Relaxed structures from a DFT study of these cases:
- H2 adsorbed on amorphous Ta2O5 with 4.7 OH per nm², carrying the product of O-H* + Ru(EtCp)2 → O-Ru(EtCp)* + EtCpH
- the reaction Ru(EtCp)* + H2 → RuH(EtCp)* + H* (with that H on an atom that held the fragment) on amorphous Ta2O5 with 4.7 OH per nm², carrying the product of O-H* + Ru(EtCp)2 → O-Ru(EtCp)* + EtCpH
- the reaction Ru(EtCp)* + H2 → RuH* + EtCpH on amorphous Ta2O5 with 4.7 OH per nm², carrying the product of O-H* + Ru(EtCp)2 → O-Ru(EtCp)* + EtCpH

They can include metastable forms and reference structures, such as a clean host or a free molecule. Learned potentials proposed many of the starting structures, and made any amorphous part.

A slab (C7H20O66RuTa24), relaxed in r2SCAN+rVV10 with the first 49 atoms held:
118
Lattice="11.1278 0 0 -0.443 11.4116 0 0 0 30" pbc="T T F"
H 3.724 9.519 6
H 2.882 7.387 6.176
O 2.842 9.295 6.318
O 2.924 6.495 6.567
H 0.595 9.244 6.573
H 1.854 0.684 7.546
O 0.745 9.534 7.479
H 6.773 5.905 7.679
O 9.882 7.999 7.74
O 7.698 6.181 7.752
O 4.599 10.292 7.785
O 2.536 0.328 8.125
O 4.84 5.154 8.054
Ta 2.679 9.712 8.248
Ta 3.183 6.081 8.387
O 7.596 0.341 8.471
O 9.711 10.951 8.577
H 5.228 4.592 8.747
O 1.61 5.16 8.701
O 10.525 2.332 8.774
O 10.202 5.142 8.752
Ta 9.133 6.652 8.841
O 3.209 7.957 8.753
Ta 5.841 0.005 9.033
O 1.934 2.64 8.963
Ta 10.502 9.309 9.037
O 4.866 1.625 9.154
Ta 9.224 1.087 9.33
Ta 0.372 3.85 9.551
O 7.918 2.576 9.663
O 1.227 9.526 9.707
Ta 3.028 1.444 9.814
O 8.508 8.423 9.819
O 3.427 10.754 9.916
O -0.254 7.551 10.128
O 3.652 5.792 10.381
O 8.093 5.994 10.474
O 5.946 4.169 10.618
O 5.814 10.594 10.649
Ta 7.89 4.029 10.814
O 9.86 3.814 10.904
O 9.649 0.663 11.041
O 5.704 8.032 10.97
O 10.435 9.963 11.014
O 1.763 1.004 11.234
O 3.557 2.826 11.165
O 1.224 3.877 11.188
Ta 7.494 7.897 11.373
O 2.809 8.551 11.393
Ta 0.81 8.429 11.546
Ta 4.331 4.615 11.552
Ta 4.38 9.514 11.608
Ta -0.199 11.407 12.217
O 1.213 6.752 12.386
O 7.686 9.435 12.413
O 3.778 11.212 12.507
O -0.032 2.038 12.564
O 8.021 3.515 12.586
Ta 1.964 2.713 12.718
O 0.984 9.981 12.733
O 10.212 8.111 12.752
O 2.925 4.594 12.944
O 5.372 5.525 12.888
Ta 10.059 3.609 12.965
O 9.945 5.454 13.019
O 7.688 6.832 13.004
O 4.835 9.011 13.343
O 3.588 2.299 13.692
O 9.684 11.181 13.685
O 1.655 0.88 13.764
O 0.8 3.932 13.838
Ta 1.756 5.845 14
O 7.1 0.071 14.099
Ta 3.519 0.391 14.087
Ta 9.652 7.03 14.113
Ta 8.101 10.313 14.069
O 3.071 7.167 14.184
Ta 6.479 5.966 14.332
O 9.418 3.191 14.744
O 0.175 6.656 14.908
O 8.507 8.518 14.859
O 2.876 10.067 14.994
Ta 3.982 8.541 15.132
O 6.294 4.278 15.243
O 8.326 5.705 15.184
O 5.632 7.237 15.287
O 4.872 0.758 15.46
O 2.375 5.285 15.801
Ta 8.027 3.777 15.855
H 0.156 0.195 16.093
Ta 6.605 0.314 16.055
O 5.388 9.702 16.122
O 7.882 10.594 16.052
O 7.433 2.024 16.258
H 1.96 4.555 16.266
H 6.076 9.121 16.474
H 2.963 6.883 16.737
O 3.276 7.81 16.745
H 1.281 11.105 16.727
Ru 9.061 9.022 16.774
C 0.832 0.284 16.946
H 0.762 8.766 16.857
H 1.13 1.331 17.026
H 10.468 6.536 17.329
C -0.115 8.703 17.488
O 8.551 4.265 17.615
C 10.257 7.516 17.727
O 6.367 0.194 17.96
C 10.398 9.803 18.203
C -0.275 11.226 18.236
H 8.495 3.663 18.361
H 5.438 10.917 18.418
H 10.429 0.443 18.464
C 9.143 7.879 18.545
H 8.35 7.212 18.85
C 9.248 9.275 18.867
H 0.423 11.344 19.074
H 8.54 9.851 19.445

A slab (C7H22O66RuTa24), relaxed in r2SCAN+rVV10 with the first 49 atoms held:
120
Lattice="11.1278 0 0 -0.443 11.4116 0 0 0 30" pbc="T T F"
H 3.724 9.519 6
H 2.882 7.387 6.176
O 2.842 9.295 6.318
O 2.924 6.495 6.567
H 0.595 9.244 6.573
H 1.854 0.684 7.546
O 0.745 9.534 7.479
H 6.773 5.905 7.679
O 9.882 7.999 7.74
O 7.698 6.181 7.752
O 4.599 10.292 7.785
O 2.536 0.328 8.125
O 4.84 5.154 8.054
Ta 2.679 9.712 8.248
Ta 3.183 6.081 8.387
O 7.596 0.341 8.471
O 9.711 10.951 8.577
H 5.228 4.592 8.747
O 1.61 5.16 8.701
O 10.525 2.332 8.774
O 10.202 5.142 8.752
Ta 9.133 6.652 8.841
O 3.209 7.957 8.753
Ta 5.841 0.005 9.033
O 1.934 2.64 8.963
Ta 10.502 9.309 9.037
O 4.866 1.625 9.154
Ta 9.224 1.087 9.33
Ta 0.372 3.85 9.551
O 7.918 2.576 9.663
O 1.227 9.526 9.707
Ta 3.028 1.444 9.814
O 8.508 8.423 9.819
O 3.427 10.754 9.916
O -0.254 7.551 10.128
O 3.652 5.792 10.381
O 8.093 5.994 10.474
O 5.946 4.169 10.618
O 5.814 10.594 10.649
Ta 7.89 4.029 10.814
O 9.86 3.814 10.904
O 9.649 0.663 11.041
O 5.704 8.032 10.97
O 10.435 9.963 11.014
O 1.763 1.004 11.234
O 3.557 2.826 11.165
O 1.224 3.877 11.188
Ta 7.494 7.897 11.373
O 2.809 8.551 11.393
Ta 0.812 8.424 11.545
Ta 4.33 4.613 11.551
Ta 4.382 9.512 11.609
Ta -0.204 11.402 12.217
O 1.214 6.746 12.381
O 7.685 9.401 12.46
O 3.791 11.213 12.504
O -0.032 2.03 12.569
O 8.018 3.509 12.584
Ta 1.958 2.712 12.716
O 10.211 8.101 12.736
O 0.975 9.973 12.744
O 2.918 4.6 12.939
O 5.372 5.514 12.892
Ta 10.054 3.604 12.961
O 9.95 5.444 13.002
O 7.698 6.82 13.005
O 4.826 8.993 13.341
O 3.582 2.309 13.684
O 9.676 11.165 13.678
O 1.657 0.873 13.777
O 0.797 3.923 13.842
Ta 1.755 5.842 14
O 7.086 0.002 14.116
Ta 3.534 0.4 14.082
Ta 9.646 7.024 14.097
Ta 8.122 10.27 14.135
O 3.033 7.194 14.203
Ta 6.487 5.959 14.331
O 9.409 3.188 14.738
O 0.157 6.64 14.907
O 8.574 8.501 14.932
O 2.898 10.081 15
Ta 3.995 8.548 15.137
O 8.333 5.706 15.184
O 6.306 4.284 15.261
O 5.641 7.236 15.274
O 4.863 0.79 15.449
H 0.562 10.02 15.437
H 10.733 0.956 15.673
O 2.405 5.263 15.782
Ta 8.037 3.769 15.872
Ta 6.595 0.326 16.063
O 5.408 9.699 16.109
O 7.869 10.66 16.082
H 2.171 4.421 16.179
O 7.425 2.033 16.285
C 0.165 9.91 16.437
H 6.108 9.13 16.457
H 1.82 1.541 16.686
H 3.055 6.856 16.75
C 10.858 0.925 16.755
H 0.652 2.868 16.807
O 3.336 7.79 16.761
H 0.613 7.764 16.918
Ru 9.24 9.263 16.873
C 0.881 1.856 17.149
H 9.928 1.281 17.205
C 0.166 8.699 17.212
C 10.658 10.931 17.192
H 8.519 7.857 17.447
O 8.651 4.258 17.596
H 7.863 8.492 17.57
H 8.951 5.144 17.816
O 6.302 0.181 17.947
H 1.032 1.881 18.23
C 10.227 10.359 18.441
H 5.432 10.88 18.425
C 10.645 8.99 18.452
H 9.719 10.886 19.233
H 10.484 8.292 19.26

A slab (C7H22O66RuTa24), relaxed in r2SCAN+rVV10 with the first 49 atoms held:
120
Lattice="11.1278 0 0 -0.443 11.4116 0 0 0 30" pbc="T T F"
H 3.724 9.519 6
H 2.882 7.387 6.176
O 2.842 9.295 6.318
O 2.924 6.495 6.567
H 0.595 9.244 6.573
H 1.854 0.684 7.546
O 0.745 9.534 7.479
H 6.773 5.905 7.679
O 9.882 7.999 7.74
O 7.698 6.181 7.752
O 4.599 10.292 7.785
O 2.536 0.328 8.125
O 4.84 5.154 8.054
Ta 2.679 9.712 8.248
Ta 3.183 6.081 8.387
O 7.596 0.341 8.471
O 9.711 10.951 8.577
H 5.228 4.592 8.747
O 1.61 5.16 8.701
O 10.525 2.332 8.774
O 10.202 5.142 8.752
Ta 9.133 6.652 8.841
O 3.209 7.957 8.753
Ta 5.841 0.005 9.033
O 1.934 2.64 8.963
Ta 10.502 9.309 9.037
O 4.866 1.625 9.154
Ta 9.224 1.087 9.33
Ta 0.372 3.85 9.551
O 7.918 2.576 9.663
O 1.227 9.526 9.707
Ta 3.028 1.444 9.814
O 8.508 8.423 9.819
O 3.427 10.754 9.916
O -0.254 7.551 10.128
O 3.652 5.792 10.381
O 8.093 5.994 10.474
O 5.946 4.169 10.618
O 5.814 10.594 10.649
Ta 7.89 4.029 10.814
O 9.86 3.814 10.904
O 9.649 0.663 11.041
O 5.704 8.032 10.97
O 10.435 9.963 11.014
O 1.763 1.004 11.234
O 3.557 2.826 11.165
O 1.224 3.877 11.188
Ta 7.494 7.897 11.373
O 2.809 8.551 11.393
Ta 0.811 8.425 11.544
Ta 4.332 4.616 11.552
Ta 4.382 9.512 11.611
Ta -0.208 11.404 12.217
O 1.217 6.744 12.379
O 7.679 9.402 12.462
O 3.779 11.21 12.498
O -0.036 2.031 12.561
O 8.016 3.51 12.585
Ta 1.957 2.71 12.713
O 10.214 8.099 12.735
O 0.98 9.976 12.738
O 2.922 4.592 12.942
O 5.369 5.532 12.887
Ta 10.052 3.601 12.962
O 9.952 5.441 12.995
O 7.7 6.818 12.999
O 4.832 9.009 13.349
O 3.572 2.292 13.684
O 9.686 11.156 13.687
O 1.635 0.87 13.777
O 0.797 3.921 13.842
Ta 1.751 5.835 13.994
O 7.118 0.046 14.11
Ta 3.504 0.378 14.075
Ta 9.645 7.018 14.093
Ta 8.124 10.271 14.133
O 3.04 7.184 14.192
Ta 6.484 5.973 14.33
O 9.411 3.18 14.735
O 0.159 6.636 14.903
O 8.575 8.491 14.92
O 2.871 10.058 14.982
Ta 3.984 8.535 15.137
O 6.282 4.291 15.241
O 8.325 5.697 15.176
O 5.648 7.26 15.276
O 4.831 0.759 15.448
H 0.571 9.929 15.489
H 10.802 0.885 15.682
Ta 8.007 3.744 15.844
O 2.399 5.272 15.785
Ta 6.559 0.284 16.047
O 7.836 10.616 16.077
O 7.398 2.015 16.231
H 2.141 4.443 16.195
O 5.335 9.729 16.18
C 0.149 9.825 16.479
H 3.038 6.832 16.73
O 3.325 7.766 16.749
H 5.958 9.182 16.677
C 10.887 0.857 16.769
H 1.866 1.415 16.799
H 0.729 2.775 16.825
Ru 9.206 9.221 16.873
H 0.553 7.675 16.973
H 9.946 1.233 17.179
C 0.912 1.766 17.202
C 10.646 10.86 17.219
C 0.115 8.617 17.256
H 8.414 7.83 17.425
O 8.581 4.214 17.592
H 7.802 8.485 17.573
H 8.896 5.099 17.797
O 6.385 0.24 17.961
H 1.007 1.813 18.288
C 10.574 8.922 18.481
C 10.182 10.298 18.46
H 6.827 0.809 18.593
H 9.674 10.833 19.247
H 10.383 8.229 19.287

A slab (C7H20O66RuTa24), relaxed in r2SCAN+rVV10 with the first 49 atoms held:
118
Lattice="11.1278 0 0 -0.443 11.4116 0 0 0 30" pbc="T T F"
H 3.724 9.519 6
H 2.882 7.387 6.176
O 2.842 9.295 6.318
O 2.924 6.495 6.567
H 0.595 9.244 6.573
H 1.854 0.684 7.546
O 0.745 9.534 7.479
H 6.773 5.905 7.679
O 9.882 7.999 7.74
O 7.698 6.181 7.752
O 4.599 10.292 7.785
O 2.536 0.328 8.125
O 4.84 5.154 8.054
Ta 2.679 9.712 8.248
Ta 3.183 6.081 8.387
O 7.596 0.341 8.471
O 9.711 10.951 8.577
H 5.228 4.592 8.747
O 1.61 5.16 8.701
O 10.525 2.332 8.774
O 10.202 5.142 8.752
Ta 9.133 6.652 8.841
O 3.209 7.957 8.753
Ta 5.841 0.005 9.033
O 1.934 2.64 8.963
Ta 10.502 9.309 9.037
O 4.866 1.625 9.154
Ta 9.224 1.087 9.33
Ta 0.372 3.85 9.551
O 7.918 2.576 9.663
O 1.227 9.526 9.707
Ta 3.028 1.444 9.814
O 8.508 8.423 9.819
O 3.427 10.754 9.916
O -0.254 7.551 10.128
O 3.652 5.792 10.381
O 8.093 5.994 10.474
O 5.946 4.169 10.618
O 5.814 10.594 10.649
Ta 7.89 4.029 10.814
O 9.86 3.814 10.904
O 9.649 0.663 11.041
O 5.704 8.032 10.97
O 10.435 9.963 11.014
O 1.763 1.004 11.234
O 3.557 2.826 11.165
O 1.224 3.877 11.188
Ta 7.494 7.897 11.373
O 2.809 8.551 11.393
Ta 0.81 8.429 11.546
Ta 4.331 4.615 11.552
Ta 4.38 9.514 11.608
Ta -0.198 11.407 12.218
O 1.213 6.752 12.387
O 7.686 9.436 12.411
O 3.779 11.213 12.507
O -0.032 2.038 12.565
O 8.021 3.515 12.587
Ta 1.964 2.713 12.718
O 0.985 9.981 12.733
O 10.214 8.111 12.753
O 2.926 4.595 12.944
O 5.372 5.525 12.888
Ta 10.058 3.61 12.965
O 9.946 5.454 13.018
O 7.688 6.833 13.004
O 4.836 9.013 13.344
O 3.587 2.299 13.692
O 9.683 11.182 13.684
O 1.655 0.88 13.763
O 0.801 3.933 13.838
Ta 1.755 5.844 14
O 7.098 0.073 14.098
Ta 3.519 0.391 14.087
Ta 9.652 7.03 14.113
Ta 8.099 10.315 14.066
O 3.07 7.17 14.184
Ta 6.479 5.967 14.331
O 9.42 3.192 14.745
O 0.174 6.654 14.909
O 8.507 8.519 14.855
O 2.876 10.067 14.993
Ta 3.981 8.541 15.132
O 6.294 4.279 15.243
O 8.325 5.706 15.184
O 5.632 7.238 15.287
O 4.872 0.759 15.461
O 2.379 5.287 15.801
Ta 8.026 3.777 15.855
H 0.031 0.253 16.13
Ta 6.604 0.314 16.056
O 5.386 9.704 16.125
O 7.88 10.592 16.051
O 7.433 2.024 16.255
H 1.968 4.555 16.266
H 6.076 9.123 16.476
H 1.175 11.077 16.622
H 2.966 6.882 16.736
O 3.278 7.809 16.747
Ru 9.057 9.015 16.771
C 0.771 0.281 16.931
H 0.756 8.726 16.872
H 1.119 1.312 17.03
H 10.432 6.513 17.329
C -0.126 8.673 17.496
O 8.549 4.265 17.615
C 10.231 7.495 17.728
O 6.372 0.198 17.961
C 10.395 9.779 18.209
C -0.257 11.196 18.25
H 8.491 3.662 18.362
H 5.444 10.923 18.421
C 9.115 7.869 18.54
H 10.474 0.418 18.551
H 8.313 7.21 18.839
C 9.236 9.263 18.866
H 0.496 11.281 19.043
H 8.531 9.845 19.441

A slab (C7H20O66RuTa24), relaxed in r2SCAN+rVV10 with the first 49 atoms held:
118
Lattice="11.1278 0 0 -0.443 11.4116 0 0 0 30" pbc="T T F"
H 3.724 9.519 6
H 2.882 7.387 6.176
O 2.842 9.295 6.318
O 2.924 6.495 6.567
H 0.595 9.244 6.573
H 1.854 0.684 7.546
O 0.745 9.534 7.479
H 6.773 5.905 7.679
O 9.882 7.999 7.74
O 7.698 6.181 7.752
O 4.599 10.292 7.785
O 2.536 0.328 8.125
O 4.84 5.154 8.054
Ta 2.679 9.712 8.248
Ta 3.183 6.081 8.387
O 7.596 0.341 8.471
O 9.711 10.951 8.577
H 5.228 4.592 8.747
O 1.61 5.16 8.701
O 10.525 2.332 8.774
O 10.202 5.142 8.752
Ta 9.133 6.652 8.841
O 3.209 7.957 8.753
Ta 5.841 0.005 9.033
O 1.934 2.64 8.963
Ta 10.502 9.309 9.037
O 4.866 1.625 9.154
Ta 9.224 1.087 9.33
Ta 0.372 3.85 9.551
O 7.918 2.576 9.663
O 1.227 9.526 9.707
Ta 3.028 1.444 9.814
O 8.508 8.423 9.819
O 3.427 10.754 9.916
O -0.254 7.551 10.128
O 3.652 5.792 10.381
O 8.093 5.994 10.474
O 5.946 4.169 10.618
O 5.814 10.594 10.649
Ta 7.89 4.029 10.814
O 9.86 3.814 10.904
O 9.649 0.663 11.041
O 5.704 8.032 10.97
O 10.435 9.963 11.014
O 1.763 1.004 11.234
O 3.557 2.826 11.165
O 1.224 3.877 11.188
Ta 7.494 7.897 11.373
O 2.809 8.551 11.393
Ta 0.81 8.431 11.547
Ta 4.331 4.615 11.551
Ta 4.38 9.514 11.606
Ta -0.203 11.41 12.218
O 1.212 6.754 12.388
O 7.69 9.432 12.415
O 3.779 11.213 12.502
O -0.033 2.04 12.564
O 8.02 3.516 12.587
Ta 1.962 2.712 12.716
O 0.984 9.983 12.734
O 10.217 8.118 12.766
O 2.927 4.592 12.943
O 5.374 5.526 12.887
Ta 10.058 3.615 12.966
O 9.94 5.458 13.019
O 7.693 6.835 13.007
O 4.839 9.013 13.34
O 3.584 2.296 13.689
O 9.678 11.183 13.68
O 1.651 0.879 13.769
O 0.802 3.932 13.837
Ta 1.757 5.841 13.999
O 7.098 0.066 14.092
Ta 3.52 0.388 14.083
Ta 9.649 7.036 14.121
Ta 8.098 10.309 14.073
O 3.07 7.17 14.183
Ta 6.482 5.966 14.331
O 9.423 3.196 14.746
O 0.172 6.63 14.905
O 8.49 8.511 14.883
O 2.871 10.064 14.989
Ta 3.988 8.54 15.128
O 6.296 4.282 15.247
O 8.327 5.708 15.187
O 5.637 7.24 15.283
O 4.872 0.76 15.447
O 2.379 5.289 15.803
H 0.598 0.177 15.885
Ta 8.031 3.781 15.858
Ta 6.603 0.318 16.05
H 0.897 8.914 16.066
O 5.385 9.707 16.12
O 7.867 10.601 16.057
O 7.43 2.027 16.246
H 1.936 4.581 16.278
H 6.08 9.127 16.458
H 2.974 6.882 16.733
O 3.297 7.805 16.743
Ru 9.265 9.181 16.669
C 0.215 8.996 16.899
C 0.577 0.191 16.978
H 2.238 1.589 17.073
H 10.932 0.911 17.265
H 2.268 11.307 17.257
H -0.255 6.867 17.402
C 1.944 0.63 17.509
C -0.25 10.246 17.464
O 8.558 4.246 17.62
C 10.731 7.917 17.601
O 6.341 0.215 17.951
H 8.435 3.668 18.378
H 5.42 10.941 18.421
C 9.983 9.916 18.534
H 1.934 0.744 18.595
C 9.864 8.494 18.587
H 9.422 10.623 19.126
H 9.208 7.941 19.242

A slab (C7H22O66RuTa24), relaxed in r2SCAN+rVV10 with the first 49 atoms held:
120
Lattice="11.1278 0 0 -0.443 11.4116 0 0 0 30" pbc="T T F"
H 3.724 9.519 6
H 2.882 7.387 6.176
O 2.842 9.295 6.318
O 2.924 6.495 6.567
H 0.595 9.244 6.573
H 1.854 0.684 7.546
O 0.745 9.534 7.479
H 6.773 5.905 7.679
O 9.882 7.999 7.74
O 7.698 6.181 7.752
O 4.599 10.292 7.785
O 2.536 0.328 8.125
O 4.84 5.154 8.054
Ta 2.679 9.712 8.248
Ta 3.183 6.081 8.387
O 7.596 0.341 8.471
O 9.711 10.951 8.577
H 5.228 4.592 8.747
O 1.61 5.16 8.701
O 10.525 2.332 8.774
O 10.202 5.142 8.752
Ta 9.133 6.652 8.841
O 3.209 7.957 8.753
Ta 5.841 0.005 9.033
O 1.934 2.64 8.963
Ta 10.502 9.309 9.037
O 4.866 1.625 9.154
Ta 9.224 1.087 9.33
Ta 0.372 3.85 9.551
O 7.918 2.576 9.663
O 1.227 9.526 9.707
Ta 3.028 1.444 9.814
O 8.508 8.423 9.819
O 3.427 10.754 9.916
O -0.254 7.551 10.128
O 3.652 5.792 10.381
O 8.093 5.994 10.474
O 5.946 4.169 10.618
O 5.814 10.594 10.649
Ta 7.89 4.029 10.814
O 9.86 3.814 10.904
O 9.649 0.663 11.041
O 5.704 8.032 10.97
O 10.435 9.963 11.014
O 1.763 1.004 11.234
O 3.557 2.826 11.165
O 1.224 3.877 11.188
Ta 7.494 7.897 11.373
O 2.809 8.551 11.393
Ta 0.809 8.425 11.543
Ta 4.33 4.613 11.55
Ta 4.379 9.513 11.609
Ta -0.199 11.4 12.22
O 1.213 6.749 12.386
O 7.681 9.399 12.473
O 3.79 11.216 12.505
O -0.033 2.027 12.569
O 8.015 3.503 12.581
Ta 1.959 2.71 12.717
O 10.194 8.09 12.71
O 0.976 9.968 12.741
O 2.92 4.598 12.943
O 5.369 5.514 12.892
Ta 10.05 3.594 12.961
O 9.952 5.434 12.996
O 7.688 6.819 13.003
O 4.815 9.002 13.345
O 3.581 2.307 13.693
O 9.696 11.16 13.698
O 1.661 0.871 13.759
O 0.795 3.921 13.841
Ta 1.754 5.84 13.998
O 7.125 0.029 14.133
Ta 3.533 0.397 14.085
Ta 9.646 7.016 14.081
Ta 8.138 10.27 14.138
O 3.049 7.173 14.204
Ta 6.479 5.962 14.333
O 9.394 3.186 14.734
O 0.154 6.656 14.9
O 8.622 8.509 14.931
O 2.869 10.08 15.006
Ta 3.977 8.552 15.14
O 8.325 5.707 15.176
O 6.298 4.282 15.26
O 5.636 7.243 15.277
O 4.874 0.776 15.451
H 11.043 0.951 15.725
O 2.358 5.277 15.803
Ta 8.026 3.765 15.871
Ta 6.603 0.318 16.07
O 5.391 9.706 16.105
O 7.873 10.616 16.096
H 2.008 4.491 16.231
H 0.537 10.071 16.17
O 7.434 2.027 16.307
H 6.091 9.136 16.461
C 0.235 1.318 16.7
H 0.068 2.396 16.714
H 3.001 6.872 16.75
H 1.311 1.142 16.789
O 3.301 7.801 16.757
Ru 8.999 9.056 17.004
C -0.035 9.747 17.029
H 0.346 7.533 17.051
H 8.142 7.657 17.309
H 7.501 8.336 17.416
C -0.146 8.386 17.492
O 8.644 4.292 17.586
C 10.607 0.646 17.836
H 9.536 0.861 17.763
H 8.909 5.2 17.763
C 10.353 10.578 17.916
O 6.338 0.164 17.96
H 5.499 10.848 18.441
C 10.166 8.399 18.664
H 10.925 1.06 18.8
C 9.745 9.745 18.912
H 9.907 7.541 19.267
H 9.135 10.091 19.732

A slab (C7H22O66RuTa24), relaxed in r2SCAN+rVV10 with the first 49 atoms held:
120
Lattice="11.1278 0 0 -0.443 11.4116 0 0 0 30" pbc="T T F"
H 3.724 9.519 6
H 2.882 7.387 6.176
O 2.842 9.295 6.318
O 2.924 6.495 6.567
H 0.595 9.244 6.573
H 1.854 0.684 7.546
O 0.745 9.534 7.479
H 6.773 5.905 7.679
O 9.882 7.999 7.74
O 7.698 6.181 7.752
O 4.599 10.292 7.785
O 2.536 0.328 8.125
O 4.84 5.154 8.054
Ta 2.679 9.712 8.248
Ta 3.183 6.081 8.387
O 7.596 0.341 8.471
O 9.711 10.951 8.577
H 5.228 4.592 8.747
O 1.61 5.16 8.701
O 10.525 2.332 8.774
O 10.202 5.142 8.752
Ta 9.133 6.652 8.841
O 3.209 7.957 8.753
Ta 5.841 0.005 9.033
O 1.934 2.64 8.963
Ta 10.502 9.309 9.037
O 4.866 1.625 9.154
Ta 9.224 1.087 9.33
Ta 0.372 3.85 9.551
O 7.918 2.576 9.663
O 1.227 9.526 9.707
Ta 3.028 1.444 9.814
O 8.508 8.423 9.819
O 3.427 10.754 9.916
O -0.254 7.551 10.128
O 3.652 5.792 10.381
O 8.093 5.994 10.474
O 5.946 4.169 10.618
O 5.814 10.594 10.649
Ta 7.89 4.029 10.814
O 9.86 3.814 10.904
O 9.649 0.663 11.041
O 5.704 8.032 10.97
O 10.435 9.963 11.014
O 1.763 1.004 11.234
O 3.557 2.826 11.165
O 1.224 3.877 11.188
Ta 7.494 7.897 11.373
O 2.809 8.551 11.393
Ta 4.33 4.614 11.55
Ta 0.812 8.428 11.543
Ta 4.382 9.511 11.609
Ta -0.202 11.404 12.218
O 1.214 6.751 12.384
O 7.691 9.404 12.453
O 3.786 11.211 12.502
O -0.036 2.031 12.566
O 8.016 3.504 12.585
Ta 1.958 2.713 12.716
O 10.204 8.101 12.731
O 0.98 9.974 12.739
O 2.921 4.596 12.944
O 5.36 5.533 12.885
Ta 10.048 3.596 12.97
O 9.943 5.439 12.996
O 7.688 6.814 12.997
O 4.819 8.998 13.345
O 3.581 2.301 13.685
O 9.696 11.159 13.693
O 1.652 0.877 13.769
O 0.795 3.926 13.84
Ta 1.754 5.842 13.996
Ta 3.524 0.392 14.08
Ta 9.639 7.015 14.084
Ta 8.136 10.266 14.133
O 6.652 11.403 14.107
O 3.05 7.176 14.205
Ta 6.47 5.97 14.328
O 9.415 3.19 14.753
O 0.152 6.649 14.892
O 8.545 8.485 14.907
O 2.876 10.074 15
Ta 3.986 8.548 15.142
O 6.277 4.289 15.241
O 8.317 5.699 15.175
O 5.631 7.242 15.288
O 4.862 0.767 15.446
H 0.031 0.539 15.83
O 2.354 5.286 15.807
H 0.703 9.354 15.763
Ta 8.011 3.785 15.853
Ta 6.602 0.313 16.04
O 5.403 9.701 16.118
O 7.9 10.653 16.078
O 7.403 2.036 16.224
H 1.971 4.522 16.245
H 6.102 9.125 16.462
H 2.976 6.885 16.749
C 0.168 9.338 16.703
O 3.292 7.809 16.756
C 0.262 0.482 16.896
Ru 9.111 9.092 16.912
H 1.329 0.729 16.977
H 0.139 7.163 17.237
H 10.717 2.495 17.251
H 8.199 7.74 17.327
C -0.337 10.483 17.368
C -0.153 8.172 17.475
H 7.625 8.429 17.502
H 9.507 1.257 17.625
O 8.499 4.274 17.62
C 10.571 1.501 17.675
O 6.369 0.204 17.944
H 8.509 3.646 18.348
H 5.557 10.883 18.439
C 10.255 8.616 18.63
C 10.113 10.037 18.561
H 10.869 1.537 18.725
H 9.627 10.664 19.291
H 9.866 7.983 19.414

A slab (C7H20O66RuTa24), relaxed in r2SCAN+rVV10 with the first 49 atoms held:
118
Lattice="11.1278 0 0 -0.443 11.4116 0 0 0 30" pbc="T T F"
H 3.724 9.519 6
H 2.882 7.387 6.176
O 2.842 9.295 6.318
O 2.924 6.495 6.567
H 0.595 9.244 6.573
H 1.854 0.684 7.546
O 0.745 9.534 7.479
H 6.773 5.905 7.679
O 9.882 7.999 7.74
O 7.698 6.181 7.752
O 4.599 10.292 7.785
O 2.536 0.328 8.125
O 4.84 5.154 8.054
Ta 2.679 9.712 8.248
Ta 3.183 6.081 8.387
O 7.596 0.341 8.471
O 9.711 10.951 8.577
H 5.228 4.592 8.747
O 1.61 5.16 8.701
O 10.525 2.332 8.774
O 10.202 5.142 8.752
Ta 9.133 6.652 8.841
O 3.209 7.957 8.753
Ta 5.841 0.005 9.033
O 1.934 2.64 8.963
Ta 10.502 9.309 9.037
O 4.866 1.625 9.154
Ta 9.224 1.087 9.33
Ta 0.372 3.85 9.551
O 7.918 2.576 9.663
O 1.227 9.526 9.707
Ta 3.028 1.444 9.814
O 8.508 8.423 9.819
O 3.427 10.754 9.916
O -0.254 7.551 10.128
O 3.652 5.792 10.381
O 8.093 5.994 10.474
O 5.946 4.169 10.618
O 5.814 10.594 10.649
Ta 7.89 4.029 10.814
O 9.86 3.814 10.904
O 9.649 0.663 11.041
O 5.704 8.032 10.97
O 10.435 9.963 11.014
O 1.763 1.004 11.234
O 3.557 2.826 11.165
O 1.224 3.877 11.188
Ta 7.494 7.897 11.373
O 2.809 8.551 11.393
Ta 0.81 8.429 11.546
Ta 4.331 4.615 11.552
Ta 4.38 9.514 11.608
Ta -0.199 11.407 12.218
O 1.213 6.753 12.389
O 7.686 9.434 12.414
O 3.779 11.212 12.507
O -0.032 2.038 12.564
O 8.02 3.514 12.586
Ta 1.964 2.713 12.718
O 10.211 8.108 12.748
O 0.983 9.98 12.734
O 2.925 4.594 12.945
O 5.371 5.525 12.888
Ta 10.058 3.608 12.965
O 9.946 5.452 13.018
O 7.688 6.832 13.005
O 4.836 9.01 13.343
O 3.587 2.297 13.691
O 9.683 11.182 13.685
O 1.653 0.878 13.765
O 0.8 3.932 13.838
Ta 1.754 5.843 14.001
O 7.098 0.07 14.1
Ta 3.517 0.389 14.087
Ta 9.652 7.029 14.11
Ta 8.1 10.314 14.07
O 3.074 7.161 14.184
Ta 6.479 5.966 14.332
O 9.417 3.189 14.743
O 0.172 6.657 14.911
O 8.517 8.521 14.859
O 2.878 10.063 14.988
Ta 3.982 8.538 15.131
O 6.293 4.277 15.242
O 8.325 5.704 15.182
O 5.634 7.236 15.289
O 4.868 0.757 15.461
O 2.371 5.287 15.804
Ta 8.024 3.774 15.853
H 0.207 0.135 16.127
Ta 6.601 0.313 16.056
O 5.385 9.701 16.125
O 7.878 10.593 16.053
O 7.43 2.023 16.257
H 1.943 4.567 16.275
H 6.074 9.122 16.481
H 2.959 6.883 16.734
O 3.271 7.81 16.745
H 1.311 10.959 16.739
Ru 9.039 9.011 16.788
H 0.728 8.639 16.911
C 0.896 0.181 16.973
H 1.249 1.21 17.06
H 10.331 6.473 17.372
C -0.16 8.616 17.529
O 8.549 4.264 17.613
C 10.16 7.464 17.763
O 6.363 0.195 17.961
C 10.388 9.745 18.229
C -0.222 11.146 18.266
H 8.495 3.661 18.36
H 5.431 10.92 18.418
H 10.514 0.401 18.504
C 9.05 7.877 18.565
H 8.227 7.245 18.864
C 9.209 9.269 18.881
H 0.487 11.228 19.1
H 8.518 9.876 19.447
